Relaxed crystal structures

Fe2RhPd (P4mm), relaxed in r2SCAN:
{"group": "P4mm", "cell": {"a": 2.838, "c": 6.693}, "sites": [["Fe", "1a", 0, 0, 0], ["Fe", "1b", 0.5, 0.5, 0.2297], ["Rh", "1a", 0, 0, 0.4553], ["Pd", "1b", 0.5, 0.5, 0.7523]]}

Fe2PdAu (P4mm), relaxed in r2SCAN:
{"group": "P4mm", "cell": {"a": 2.948, "c": 6.581}, "sites": [["Fe", "1a", 0, 0, 0], ["Fe", "1b", 0.5, 0.5, 0.2114], ["Au", "1a", 0, 0, 0.4679], ["Pd", "1b", 0.5, 0.5, 0.7673]]}
